Relaxed structures from a DFT study of these cases:
- a 2-atom Ta cluster on monolayer WS2
- a single Ta adatom on monolayer WS2
- a 3-atom Ta cluster on monolayer WS2
- a 4-atom Ta cluster on monolayer WS2
- a 5-atom Ta cluster on monolayer WS2
- a 6-atom Ta cluster on monolayer WS2

They can include metastable forms and reference structures, such as a clean host or a free molecule. Learned potentials proposed many of the starting structures, and made any amorphous part.

A slab (S32Ta3W16, net moment 1 μB), relaxed in rev-vdW-DF2:
51
Lattice="12.6932 0 0 6.3466 10.9926 0 0 0 21.6218" pbc="T T F"
S 11.107 6.41 1.947
S 1.568 0.906 2.019
S 4.76 0.924 2.002
S 7.952 0.906 2.019
S 11.107 0.911 1.984
S 3.183 3.665 1.998
S 6.337 3.664 1.998
S 9.496 3.662 1.958
S 12.717 3.662 1.958
S 4.76 6.445 2.027
S 7.922 6.391 1.957
S 14.291 6.391 1.957
S 6.348 9.161 1.989
S 9.531 9.179 1.958
S 12.682 9.179 1.958
S 15.865 9.161 1.989
W 11.107 2.793 3.529
W 9.523 5.496 3.533
W 12.69 5.496 3.533
W 7.981 8.214 3.531
W 11.107 8.239 3.533
W 14.232 8.214 3.53
W 4.76 2.752 3.587
W 7.936 2.766 3.569
W 14.278 2.766 3.569
W 6.365 5.498 3.572
W 15.848 5.498 3.571
W 17.453 8.309 3.564
W 9.526 10.977 3.57
W 12.687 10.977 3.57
W 15.912 10.969 3.554
W 18.995 10.969 3.554
S 9.528 3.688 5.126
S 12.685 3.688 5.126
S 7.964 6.403 5.13
S 11.107 6.409 5.108
S 14.249 6.403 5.13
S 9.541 9.138 5.128
S 12.672 9.138 5.128
S 1.587 0.918 5.189
S 4.76 0.909 5.155
S 7.934 0.918 5.189
S 11.107 1.073 5.216
S 3.169 3.67 5.159
S 6.351 3.67 5.16
S 4.76 6.416 5.19
S 6.499 9.08 5.224
S 15.714 9.08 5.224
Ta 17.453 8.541 6.688
Ta 16.105 10.858 6.692
Ta 18.801 10.858 6.692

A slab (S32Ta3W16, net moment 1 μB), relaxed in PBEsol:
51
Lattice="12.5852 0 0 6.2926 10.8991 0 0 0 21.4378" pbc="T T F"
S 4.716 0.91 1.943
S 6.301 3.625 1.946
S 4.716 6.335 1.932
S 7.878 6.351 1.946
S 6.311 9.097 1.932
S 9.45 9.079 1.946
S 1.556 0.917 1.96
S 7.87 0.908 1.971
S 10.99 0.905 1.99
S 3.13 3.644 1.96
S 9.446 3.628 1.965
S 12.563 3.646 1.984
S 11.019 6.354 1.964
S 14.149 6.379 1.99
S 12.588 9.079 1.97
S 15.723 9.087 2.012
W 3.139 -0.001 3.51
W 4.716 2.732 3.51
W 7.87 2.734 3.527
W 14.147 2.732 3.533
W 6.296 5.445 3.508
W 9.44 5.449 3.531
W 3.158 5.463 3.528
W 4.773 8.143 3.508
W 7.872 8.173 3.508
W 11.007 8.166 3.526
W 6.287 10.883 3.529
W 12.59 10.896 3.512
W 9.419 0.016 3.557
W 10.994 2.728 3.552
W 12.573 5.464 3.551
W 14.133 8.184 3.556
S 1.574 0.905 5.086
S 4.701 0.919 5.066
S 11.033 0.896 5.145
S 3.15 3.634 5.085
S 6.284 3.639 5.083
S 9.424 3.642 5.114
S 12.581 3.636 5.111
S 4.743 6.342 5.094
S 14.18 6.346 5.146
S 7.862 6.36 5.082
S 10.997 6.367 5.114
S 6.319 9.07 5.094
S 9.43 9.087 5.083
S 7.783 0.933 5.174
S 15.909 8.98 5.198
S 12.522 9.142 5.174
Ta 14.262 8.41 6.709
Ta 15.578 10.689 6.714
Ta 14.98 9.511 8.852

A slab (S32Ta3W16, net moment 1 μB), relaxed in rev-vdW-DF2:
51
Lattice="12.6932 0 0 6.3466 10.9926 0 0 0 21.6218" pbc="T T F"
S 1.571 0.924 1.983
S 4.758 0.917 1.969
S 7.936 0.917 1.993
S 11.086 0.913 2.009
S 3.159 3.674 1.984
S 6.353 3.657 1.97
S 9.525 3.661 1.984
S 12.673 3.675 2.003
S 4.758 6.391 1.957
S 7.943 6.407 1.968
S 11.112 6.409 1.983
S 14.272 6.432 2.008
S 6.364 9.173 1.956
S 9.529 9.158 1.969
S 12.694 9.158 1.991
S 15.86 9.164 2.032
W 4.757 2.755 3.545
W 6.35 5.492 3.541
W 4.814 8.213 3.542
W 7.939 8.244 3.541
W 9.513 10.991 3.545
W 12.7 10.988 3.545
W 9.502 0.017 3.584
W 7.938 2.758 3.557
W 11.089 2.753 3.578
W 14.268 2.755 3.563
W 3.185 5.51 3.559
W 9.52 5.496 3.559
W 12.68 5.51 3.577
W 11.1 8.235 3.555
W 14.254 8.253 3.583
W 6.341 10.976 3.559
S 1.586 0.913 5.126
S 4.743 0.925 5.109
S 3.175 3.666 5.126
S 6.34 3.67 5.124
S 12.687 3.668 5.148
S 4.784 6.395 5.135
S 7.931 6.413 5.121
S 6.374 9.149 5.135
S 9.512 9.163 5.123
S 7.857 0.941 5.213
S 11.127 0.907 5.18
S 9.506 3.674 5.151
S 11.091 6.419 5.15
S 14.297 6.4 5.181
S 16.036 9.064 5.236
S 12.633 9.214 5.213
Ta 14.39 8.489 6.782
Ta 15.708 10.77 6.791
Ta 15.161 9.561 8.934

A slab (S32Ta4W16, net moment 2 μB), relaxed in r2SCAN+rVV10:
52
Lattice="12.6804 0 0 6.3402 10.9816 0 0 0 21.6" pbc="T T F"
S 11.085 6.384 1.938
S 1.588 0.905 2.032
S 4.746 0.917 2.012
S 7.918 0.914 2.025
S 11.096 0.899 2.023
S 9.505 3.642 2.001
S 12.677 3.639 1.986
S 3.155 3.682 1.957
S 6.374 3.682 1.966
S 4.764 6.431 1.985
S 7.933 6.426 1.991
S 14.266 6.404 1.951
S 6.359 9.156 2.03
S 9.475 9.185 2.042
S 12.693 9.172 1.978
S 15.877 9.177 1.99
W 1.605 2.765 3.548
W 4.768 2.812 3.508
W 6.348 5.501 3.547
W 9.507 5.49 3.539
W 12.674 5.492 3.516
W 15.85 5.505 3.531
W 11.094 8.22 3.486
W 14.288 8.224 3.519
W 3.178 0.013 3.586
W 11.094 2.738 3.566
W 7.907 2.755 3.57
W 4.758 8.243 3.57
W 7.926 8.209 3.609
W 6.338 10.968 3.59
W 12.669 10.969 3.553
W 15.841 10.97 3.584
S 11.088 0.917 5.14
S 3.183 3.697 5.096
S 6.333 3.688 5.115
S 9.512 3.67 5.116
S 12.687 3.682 5.1
S 4.753 6.406 5.109
S 7.927 6.371 5.14
S 11.106 6.413 5.079
S 14.25 6.409 5.095
S 12.657 8.975 5.129
S 15.835 9.135 5.133
S 1.567 0.943 5.153
S 7.904 0.904 5.174
S 4.767 1.09 5.169
S 6.336 9.14 5.157
S 9.537 8.97 5.363
Ta 12.432 10.793 6.726
Ta 9.717 10.963 6.653
Ta 12.923 8.362 7.359
Ta 10.507 8.806 7.604

A slab (S32Ta4W16, net moment 2 μB), relaxed in r2SCAN+rVV10:
52
Lattice="12.6804 0 0 6.3402 10.9816 0 0 0 21.6" pbc="T T F"
S 12.68 3.661 1.94
S 1.606 0.908 1.957
S 4.759 0.912 2.002
S 7.923 0.914 2.002
S 11.075 0.908 1.957
S 3.186 3.646 1.958
S 9.494 3.647 1.957
S 6.339 3.69 2.02
S 4.762 6.41 2.039
S 7.919 6.412 2.041
S 11.099 6.428 1.957
S 14.26 6.427 1.958
S 6.342 9.143 2.041
S 9.487 9.138 2.021
S 15.875 9.136 2.02
S 12.679 9.156 2.002
W 12.681 0.06 3.535
W 11.095 2.745 3.512
W 14.263 2.745 3.511
W 9.562 5.461 3.534
W 12.679 5.489 3.512
W 15.796 5.46 3.534
W 3.154 0.01 3.556
W 6.341 0 3.566
W 9.526 0.009 3.554
W 4.739 2.752 3.555
W 7.941 2.755 3.553
W 6.34 5.519 3.572
W 4.78 8.221 3.572
W 7.902 8.222 3.575
W 11.095 8.217 3.556
W 14.263 8.219 3.555
S 4.749 0.918 5.115
S 7.935 0.921 5.115
S 1.587 0.956 5.103
S 11.093 0.957 5.1
S 3.136 3.637 5.1
S 9.545 3.638 5.1
S 6.341 3.663 5.141
S 12.681 3.661 5.069
S 11.131 6.387 5.103
S 14.228 6.389 5.1
S 12.68 9.145 5.115
S 9.51 9.152 5.143
S 15.853 9.151 5.141
S 4.533 6.278 5.307
S 8.148 6.277 5.308
S 6.34 9.409 5.309
Ta 6.34 5.744 6.676
Ta 4.974 8.11 6.676
Ta 7.702 8.107 6.678
Ta 6.335 7.317 8.8

A slab (S32Ta4W16, net moment 2 μB), relaxed in r2SCAN+rVV10:
52
Lattice="12.6804 0 0 6.3402 10.9816 0 0 0 21.6" pbc="T T F"
S 1.566 0.918 1.998
S 4.75 0.878 1.97
S 7.921 0.903 1.997
S 11.082 0.914 2.007
S 12.685 3.649 2.035
S 3.135 3.678 1.961
S 6.377 3.672 1.951
S 9.527 3.658 2.011
S 4.777 6.433 1.963
S 7.939 6.404 2.006
S 11.1 6.389 2.028
S 14.218 6.426 1.982
S 9.506 9.12 1.994
S 6.339 9.159 2.008
S 12.67 9.156 2.011
S 15.845 9.156 2.006
W 4.768 2.758 3.465
W 6.332 5.484 3.542
W 15.848 5.542 3.498
W 9.494 10.965 3.533
W 6.34 0.008 3.575
W 9.499 0 3.575
W 12.66 0.013 3.566
W 1.606 2.731 3.56
W 7.93 2.729 3.553
W 11.091 2.723 3.576
W 9.507 5.48 3.583
W 12.698 5.486 3.594
W 7.921 8.232 3.571
W 11.093 8.232 3.575
W 14.256 8.241 3.567
W 17.435 8.239 3.562
S 7.91 0.921 5.143
S 11.085 0.906 5.15
S 4.712 0.972 5.112
S 6.303 3.613 5.101
S 9.501 3.646 5.141
S 3.329 3.78 5.114
S 4.748 6.387 5.123
S 7.904 6.391 5.13
S 11.095 6.403 5.144
S 14.289 6.41 5.127
S 9.509 9.149 5.125
S 15.846 9.148 5.131
S 6.333 9.154 5.129
S 12.675 9.158 5.139
S 1.622 0.877 5.17
S 12.7 3.644 5.193
Ta 1.927 2.76 6.737
Ta 4.158 1.597 7.445
Ta 3.866 4.333 7.352
Ta 6.007 3.227 7.537

A slab (S32Ta4W16), relaxed in r2SCAN+rVV10:
52
Lattice="12.6804 0 0 6.3402 10.9816 0 0 0 21.6" pbc="T T F"
S 12.68 3.663 1.94
S 1.606 0.911 1.953
S 4.757 0.915 1.999
S 7.923 0.916 1.999
S 11.075 0.911 1.953
S 3.185 3.65 1.958
S 9.495 3.649 1.958
S 6.341 3.692 2.02
S 4.76 6.409 2.042
S 7.92 6.409 2.042
S 11.098 6.425 1.96
S 14.262 6.425 1.96
S 6.34 9.146 2.034
S 9.486 9.136 2.016
S 15.875 9.136 2.016
S 12.68 9.152 2.001
W 12.681 0.063 3.53
W 1.585 2.746 3.512
W 11.096 2.746 3.511
W 9.562 5.459 3.541
W 12.68 5.491 3.514
W 15.799 5.459 3.541
W 3.153 0.009 3.552
W 6.34 0.001 3.56
W 9.528 0.009 3.552
W 4.737 2.756 3.553
W 7.943 2.756 3.554
W 6.34 5.525 3.575
W 4.783 8.224 3.569
W 7.897 8.223 3.569
W 11.094 8.217 3.555
W 14.267 8.217 3.555
S 4.749 0.918 5.112
S 7.932 0.917 5.112
S 1.587 0.954 5.101
S 11.093 0.954 5.101
S 3.137 3.634 5.105
S 9.545 3.635 5.105
S 6.339 3.664 5.139
S 12.68 3.66 5.07
S 11.133 6.39 5.106
S 14.228 6.389 5.106
S 12.68 9.146 5.113
S 9.505 9.15 5.139
S 15.856 9.15 5.139
S 4.527 6.267 5.328
S 8.154 6.267 5.328
S 6.34 9.407 5.299
Ta 6.34 5.734 6.676
Ta 4.976 8.112 6.673
Ta 7.705 8.112 6.673
Ta 6.34 7.353 8.802

A slab (S32Ta4W16), relaxed in r2SCAN+rVV10:
52
Lattice="12.6804 0 0 6.3402 10.9816 0 0 0 21.6" pbc="T T F"
S 11.096 0.837 1.814
S 4.787 0.91 1.83
S 9.435 3.707 1.818
S 12.719 3.669 1.831
S 9.541 9.054 1.836
S 7.966 0.95 1.883
S 1.565 0.97 1.856
S 4.756 6.4 1.901
S 7.896 6.397 1.897
S 11.113 6.374 1.901
S 14.298 6.408 1.923
S 6.34 9.114 1.875
S 12.696 9.088 1.883
S 15.838 9.153 1.932
S 3.175 3.629 1.979
S 6.324 3.619 1.955
W 11.074 2.747 3.256
W 9.54 10.934 3.32
W 9.509 5.492 3.436
W 7.931 8.233 3.446
W 6.34 10.967 3.397
W 12.695 10.951 3.382
W 9.522 0.029 3.47
W 4.773 2.617 3.519
W 7.96 2.732 3.474
W 14.183 2.762 3.512
W 12.683 5.425 3.47
W 3.203 5.526 3.483
W 6.322 5.496 3.478
W 4.762 8.232 3.474
W 11.121 8.201 3.453
W 14.261 8.242 3.494
S 1.651 0.828 4.898
S 7.875 0.915 5.025
S 11.21 1.037 4.987
S 3.213 3.663 5
S 9.655 3.671 4.998
S 7.936 6.409 5.014
S 14.258 6.383 5.04
S 6.351 9.162 5.002
S 9.554 9.161 5.01
S 15.867 9.177 5.038
S 6.363 3.647 5.064
S 11.117 6.312 5.05
S 4.773 6.423 5.062
S 12.62 9.21 5.063
Ta 4.659 0.401 5.484
Ta 12.241 3.587 5.502
Ta 4.671 2.641 6.608
Ta 1.996 2.378 6.657
S 13.364 4.05 7.597
S 3.564 0.985 7.971

A slab (S32Ta4W16, net moment 2 μB), relaxed in PBEsol:
52
Lattice="12.5852 0 0 6.2926 10.8991 0 0 0 21.4378" pbc="T T F"
S 4.716 0.862 1.932
S 3.104 3.645 1.927
S 6.331 3.645 1.913
S 4.745 6.389 1.93
S 14.109 6.38 1.945
S 1.554 0.918 1.975
S 7.865 0.892 1.964
S 11 0.905 1.98
S 9.458 3.631 1.977
S 12.59 3.62 2.003
S 11.015 6.344 1.994
S 7.879 6.361 1.975
S 6.291 9.092 1.985
S 9.433 9.055 1.965
S 12.578 9.087 1.978
S 15.729 9.087 1.98
W 4.733 2.727 3.427
W 6.293 0.008 3.546
W 12.566 0.018 3.546
W 1.589 2.716 3.547
W 7.869 2.707 3.521
W 11.008 2.699 3.549
W 6.283 5.442 3.512
W 15.727 5.5 3.463
W 4.719 8.174 3.542
W 7.861 8.172 3.549
W 11.011 8.173 3.546
W 14.15 8.177 3.541
W 9.427 10.889 3.51
W 9.428 0 3.553
W 9.435 5.439 3.553
W 12.603 5.447 3.562
S 7.846 0.918 5.123
S 11.002 0.901 5.133
S 4.683 0.969 5.092
S 6.25 3.583 5.072
S 9.425 3.618 5.114
S 3.308 3.748 5.072
S 4.709 6.323 5.105
S 7.843 6.34 5.106
S 11.011 6.357 5.117
S 14.187 6.353 5.104
S 6.286 9.087 5.112
S 9.44 9.084 5.104
S 12.581 9.089 5.115
S 15.726 9.078 5.113
S 1.613 0.874 5.163
S 12.593 3.627 5.171
Ta 1.884 2.774 6.689
Ta 3.854 4.332 7.295
Ta 4.098 1.611 7.387
Ta 5.986 3.197 7.481

A slab (S32Ta4W16, net moment 2 μB), relaxed in rev-vdW-DF2:
52
Lattice="12.6932 0 0 6.3466 10.9926 0 0 0 21.6218" pbc="T T F"
S 6.381 3.672 1.943
S 1.567 0.924 1.993
S 4.756 0.878 1.959
S 7.93 0.904 1.985
S 11.094 0.912 1.996
S 3.138 3.677 1.957
S 9.535 3.662 2
S 12.7 3.653 2.024
S 4.782 6.439 1.952
S 7.947 6.412 1.996
S 11.111 6.397 2.017
S 14.234 6.431 1.97
S 9.516 9.133 1.985
S 6.346 9.17 2
S 12.684 9.165 1.999
S 15.861 9.164 1.997
W 4.773 2.754 3.472
W 6.338 5.49 3.543
W 15.863 5.546 3.502
W 9.506 10.981 3.538
W 6.348 0.007 3.576
W 9.509 -0.001 3.577
W 12.672 0.016 3.571
W 1.603 2.737 3.574
W 7.937 2.731 3.557
W 11.102 2.722 3.575
W 9.516 5.486 3.584
W 12.712 5.492 3.594
W 7.929 8.242 3.575
W 11.105 8.242 3.576
W 14.271 8.248 3.569
W 17.452 8.246 3.566
S 4.721 0.969 5.132
S 6.31 3.619 5.119
S 3.329 3.782 5.131
S 4.753 6.391 5.139
S 7.911 6.398 5.145
S 14.305 6.414 5.145
S 6.34 9.164 5.146
S 9.519 9.16 5.141
S 15.862 9.157 5.148
S 1.623 0.879 5.194
S 7.918 0.92 5.16
S 11.095 0.908 5.167
S 9.512 3.649 5.154
S 12.702 3.652 5.208
S 11.106 6.411 5.157
S 12.689 9.166 5.154
Ta 1.912 2.774 6.772
Ta 3.873 4.345 7.39
Ta 4.147 1.613 7.467
Ta 6.027 3.229 7.57

A slab (S32Ta4W16, net moment 2 μB), relaxed in PBEsol:
52
Lattice="12.5852 0 0 6.2926 10.8991 0 0 0 21.4378" pbc="T T F"
S 1.595 0.903 1.922
S 10.99 0.903 1.922
S 3.163 3.618 1.923
S 9.423 3.618 1.923
S 12.585 3.634 1.909
S 11.017 6.379 1.924
S 14.153 6.379 1.924
S 4.722 0.907 1.971
S 7.863 0.907 1.971
S 6.293 3.666 1.989
S 4.73 6.364 2.012
S 7.855 6.364 2.012
S 6.293 9.07 2.008
S 9.412 9.066 1.988
S 12.585 9.085 1.972
S 15.759 9.066 1.988
W 3.128 0.006 3.527
W 6.293 0 3.536
W 9.457 0.006 3.528
W 12.585 0.061 3.501
W 1.574 2.724 3.485
W 4.705 2.738 3.529
W 7.88 2.738 3.528
W 11.011 2.724 3.485
W 9.491 5.419 3.505
W 15.679 5.419 3.505
W 12.585 5.45 3.486
W 11.008 8.156 3.529
W 14.162 8.156 3.529
W 6.293 5.473 3.556
W 4.74 8.164 3.554
W 7.845 8.164 3.554
S 12.585 3.633 5.046
S 1.573 0.945 5.081
S 4.711 0.912 5.091
S 7.874 0.913 5.091
S 11.012 0.945 5.081
S 3.114 3.613 5.082
S 6.293 3.63 5.128
S 9.471 3.613 5.082
S 11.045 6.34 5.082
S 14.125 6.34 5.082
S 9.44 9.084 5.127
S 12.585 9.074 5.091
S 15.73 9.084 5.127
S 4.49 6.224 5.278
S 8.095 6.224 5.278
S 6.293 9.341 5.265
Ta 6.293 5.687 6.639
Ta 4.928 8.055 6.64
Ta 7.657 8.055 6.64
Ta 6.292 7.275 8.757

A slab (S32Ta4W16, net moment 2 μB), relaxed in rev-vdW-DF2:
52
Lattice="12.6932 0 0 6.3466 10.9926 0 0 0 21.6218" pbc="T T F"
S 1.607 0.91 1.943
S 11.086 0.911 1.943
S 3.189 3.651 1.945
S 9.504 3.652 1.945
S 12.693 3.665 1.93
S 11.11 6.433 1.946
S 14.276 6.433 1.946
S 4.763 0.916 1.992
S 7.931 0.916 1.992
S 6.346 3.696 2.01
S 4.768 6.417 2.036
S 7.925 6.417 2.036
S 9.494 9.145 2.008
S 15.892 9.145 2.008
S 6.347 9.151 2.031
S 12.693 9.162 1.992
W 12.693 0.064 3.533
W 1.587 2.748 3.514
W 11.106 2.748 3.514
W 9.574 5.465 3.539
W 12.693 5.497 3.515
W 15.812 5.465 3.539
W 3.155 0.008 3.556
W 6.347 0 3.565
W 9.538 0.008 3.556
W 4.744 2.761 3.558
W 7.949 2.761 3.558
W 6.347 5.523 3.585
W 4.782 8.233 3.582
W 7.911 8.233 3.582
W 11.103 8.225 3.558
W 14.283 8.225 3.558
S 4.753 0.92 5.129
S 7.941 0.92 5.129
S 1.589 0.955 5.119
S 11.105 0.955 5.119
S 3.139 3.64 5.121
S 9.554 3.64 5.121
S 12.693 3.664 5.084
S 11.143 6.395 5.122
S 14.243 6.395 5.122
S 12.693 9.153 5.13
S 6.347 3.66 5.165
S 9.522 9.163 5.163
S 15.864 9.163 5.163
S 4.529 6.278 5.329
S 8.164 6.278 5.329
S 6.347 9.418 5.31
Ta 6.347 5.742 6.701
Ta 4.976 8.122 6.703
Ta 7.717 8.122 6.703
Ta 6.346 7.339 8.831

A slab (S32Ta5W16, net moment 3 μB), relaxed in r2SCAN+rVV10:
53
Lattice="12.6804 0 0 6.3402 10.9816 0 0 0 21.6" pbc="T T F"
S 1.616 0.925 1.984
S 4.743 0.904 2.041
S 7.919 0.898 2.03
S 11.06 0.928 1.985
S 6.338 3.639 1.986
S 3.181 3.677 1.973
S 9.498 3.662 2.001
S 12.671 3.658 1.98
S 4.744 6.424 1.99
S 7.917 6.385 1.962
S 11.089 6.388 1.969
S 14.256 6.417 1.983
S 15.862 9.149 2.03
S 6.308 9.175 1.984
S 9.535 9.172 2.002
S 12.7 9.165 2.003
W 12.679 0.046 3.517
W 1.607 2.771 3.528
W 6.327 5.486 3.527
W 12.673 5.485 3.543
W 15.832 5.504 3.543
W 7.92 8.233 3.498
W 11.126 8.199 3.539
W 9.523 0.004 3.585
W 7.919 2.743 3.569
W 11.088 2.749 3.556
W 4.739 2.767 3.553
W 9.509 5.499 3.552
W 4.769 8.222 3.57
W 14.261 8.218 3.563
W 9.484 10.976 3.578
W 12.674 10.962 3.598
S 7.928 0.919 5.143
S 11.108 0.926 5.126
S 3.161 3.678 5.119
S 6.336 3.668 5.116
S 9.507 3.675 5.122
S 12.688 3.664 5.103
S 7.879 6.442 5.115
S 11.1 6.388 5.121
S 14.256 6.391 5.122
S 12.676 9.124 5.137
S 4.759 0.936 5.194
S 1.538 0.968 5.167
S 4.771 6.357 5.16
S 9.536 8.951 5.196
S 15.846 9.139 5.179
S 6.479 9.259 5.155
Ta 5.039 8.199 6.735
Ta 9.395 10.842 6.677
Ta 7.037 9.831 7.388
Ta 7.207 7.091 7.452
Ta 9.286 8.431 7.528

A slab (S32Ta5W16, net moment 1 μB), relaxed in r2SCAN+rVV10:
53
Lattice="12.6804 0 0 6.3402 10.9816 0 0 0 21.6" pbc="T T F"
S 1.574 0.909 2.016
S 4.743 0.908 1.999
S 7.902 0.916 1.982
S 11.106 0.917 2.007
S 3.158 3.654 1.999
S 6.332 3.656 1.97
S 9.523 3.673 1.968
S 12.686 3.67 2.001
S 4.744 6.385 1.982
S 7.943 6.411 1.968
S 11.107 6.412 1.986
S 14.279 6.403 2.005
S 6.347 9.16 2.007
S 9.521 9.151 2.001
S 12.684 9.164 2.004
S 15.855 9.154 2.026
W 9.48 0.045 3.532
W 7.932 2.767 3.523
W 11.079 2.764 3.548
W 6.362 5.486 3.523
W 9.516 5.494 3.547
W 4.779 8.188 3.532
W 7.933 8.213 3.547
W 6.329 0.015 3.568
W 4.753 2.744 3.554
W 14.257 2.742 3.571
W 3.178 5.473 3.568
W 12.673 5.505 3.557
W 11.104 8.222 3.557
W 14.244 8.224 3.555
W 9.503 10.976 3.572
W 19.013 10.977 3.588
S 1.583 0.914 5.137
S 4.742 0.925 5.126
S 3.172 3.644 5.126
S 6.354 3.668 5.096
S 9.503 3.672 5.108
S 12.668 3.671 5.119
S 7.932 6.394 5.108
S 11.094 6.405 5.127
S 9.513 9.135 5.119
S 15.883 9.17 5.13
S 11.08 0.937 5.152
S 7.868 0.996 5.168
S 4.796 6.316 5.168
S 14.289 6.375 5.2
S 6.351 9.127 5.152
S 12.665 9.188 5.2
Ta 14.44 8.337 6.725
Ta 17.265 8.21 6.767
Ta 15.742 10.848 6.767
Ta 17.896 10.332 8.098
Ta 15.844 9.147 8.782

A slab (S32Ta5W16, net moment 3 μB), relaxed in r2SCAN+rVV10:
53
Lattice="12.6804 0 0 6.3402 10.9816 0 0 0 21.6" pbc="T T F"
S 11.116 6.4 1.946
S 12.692 9.134 1.946
S 9.502 9.156 1.942
S 1.583 0.936 1.963
S 4.742 0.941 1.956
S 7.934 0.928 2.022
S 11.083 0.924 2.037
S 6.372 3.642 2.041
S 9.503 3.644 2.026
S 12.658 3.648 2.026
S 3.171 3.661 2.015
S 4.758 6.406 2.015
S 7.899 6.405 1.959
S 14.274 6.4 2
S 6.319 9.142 1.962
S 15.851 9.18 2.026
W 3.166 0.001 3.516
W 9.509 5.544 3.511
W 7.922 8.24 3.517
W 11.09 8.236 3.505
W 14.243 8.24 3.549
W 6.38 10.957 3.533
W 12.631 10.954 3.508
W 9.5 0.033 3.578
W 1.58 2.722 3.564
W 4.754 2.722 3.565
W 7.964 2.719 3.594
W 11.065 2.738 3.581
W 3.171 5.491 3.573
W 6.361 5.504 3.566
W 12.665 5.506 3.551
W 4.773 8.251 3.564
S 1.61 0.888 5.112
S 4.733 0.887 5.101
S 3.169 3.651 5.123
S 4.764 6.414 5.126
S 7.939 6.443 5.102
S 11.086 6.442 5.093
S 14.256 6.413 5.116
S 6.376 9.141 5.112
S 12.644 9.139 5.089
S 9.511 9.152 5.068
S 7.763 0.79 5.245
S 6.351 3.656 5.162
S 12.686 3.679 5.155
S 15.837 9.14 5.154
S 11.281 0.808 5.325
S 9.538 3.865 5.252
Ta 8.18 2.595 6.703
Ta 9.519 0.18 6.753
Ta 10.946 2.649 6.755
Ta 11.526 0.664 8.371
Ta 9.456 1.867 8.92

A slab (S32Ta5W16, net moment 1 μB), relaxed in r2SCAN+rVV10:
53
Lattice="12.6804 0 0 6.3402 10.9816 0 0 0 21.6" pbc="T T F"
S 1.617 0.924 1.986
S 4.745 0.901 2.037
S 7.92 0.898 2.029
S 11.057 0.933 1.982
S 6.341 3.639 1.982
S 3.18 3.678 1.97
S 9.499 3.662 2.001
S 12.672 3.656 1.979
S 4.745 6.425 1.99
S 7.917 6.386 1.968
S 11.09 6.386 1.967
S 14.258 6.416 1.981
S 15.864 9.148 2.033
S 6.304 9.178 1.975
S 9.53 9.17 2.002
S 12.7 9.166 1.999
W 12.672 0.045 3.517
W 1.611 2.771 3.529
W 4.742 2.767 3.547
W 6.325 5.482 3.529
W 12.675 5.486 3.542
W 15.834 5.503 3.544
W 7.906 8.239 3.498
W 11.129 8.196 3.536
W 9.527 0.004 3.586
W 7.919 2.745 3.569
W 11.089 2.751 3.559
W 9.513 5.5 3.553
W 4.779 8.226 3.57
W 14.258 8.217 3.562
W 9.491 10.976 3.581
W 12.674 10.962 3.598
S 7.929 0.917 5.144
S 11.107 0.929 5.131
S 3.166 3.677 5.119
S 6.334 3.665 5.117
S 9.505 3.676 5.123
S 12.69 3.665 5.103
S 7.877 6.436 5.127
S 11.101 6.388 5.123
S 14.255 6.392 5.123
S 12.674 9.123 5.14
S 4.759 0.936 5.191
S 1.537 0.963 5.165
S 4.768 6.354 5.167
S 9.532 8.952 5.178
S 15.842 9.138 5.181
S 6.478 9.269 5.161
Ta 5.023 8.208 6.721
Ta 9.405 10.838 6.685
Ta 7.203 7.127 7.449
Ta 7.02 9.841 7.405
Ta 9.295 8.445 7.514

A slab (S32Ta5W16, net moment 1 μB), relaxed in r2SCAN+rVV10:
53
Lattice="12.6804 0 0 6.3402 10.9816 0 0 0 21.6" pbc="T T F"
S 15.84 9.142 1.937
S 1.604 0.923 1.964
S 4.755 0.924 1.994
S 7.901 0.942 1.99
S 11.074 0.931 1.968
S 3.177 3.655 1.996
S 6.361 3.675 2.017
S 9.509 3.674 2.042
S 12.656 3.672 1.992
S 4.766 6.372 1.994
S 7.934 6.401 2.044
S 11.07 6.391 1.987
S 14.278 6.402 1.958
S 6.341 9.127 1.974
S 9.51 9.123 1.994
S 12.685 9.161 1.956
W 0.003 0.006 3.474
W 14.235 2.754 3.516
W 12.698 5.527 3.542
W 11.139 8.231 3.543
W 14.265 8.235 3.524
W 17.388 8.225 3.525
W 15.818 10.944 3.518
W 9.511 10.953 3.515
W 12.674 10.959 3.549
W 7.922 2.746 3.596
W 11.107 2.74 3.552
W 4.782 2.758 3.564
W 6.338 5.49 3.599
W 9.53 5.503 3.604
W 15.828 5.496 3.552
W 7.925 8.251 3.554
S 11.007 0.849 5.145
S 1.594 0.923 5.077
S 7.918 0.884 5.117
S 4.724 6.413 5.122
S 11.132 6.426 5.136
S 14.272 6.43 5.113
S 12.706 9.144 5.113
S 15.828 9.14 5.1
S 4.76 0.915 5.154
S 9.536 3.646 5.189
S 3.168 3.655 5.151
S 6.342 3.661 5.167
S 7.928 6.437 5.192
S 6.238 9.117 5.156
S 12.705 3.83 5.269
S 9.672 9.088 5.26
Ta 0.082 0.062 6.63
Ta 11.415 2.55 6.738
Ta 14.069 2.561 6.699
Ta 7.923 8.616 6.737
Ta 9.25 10.907 6.684
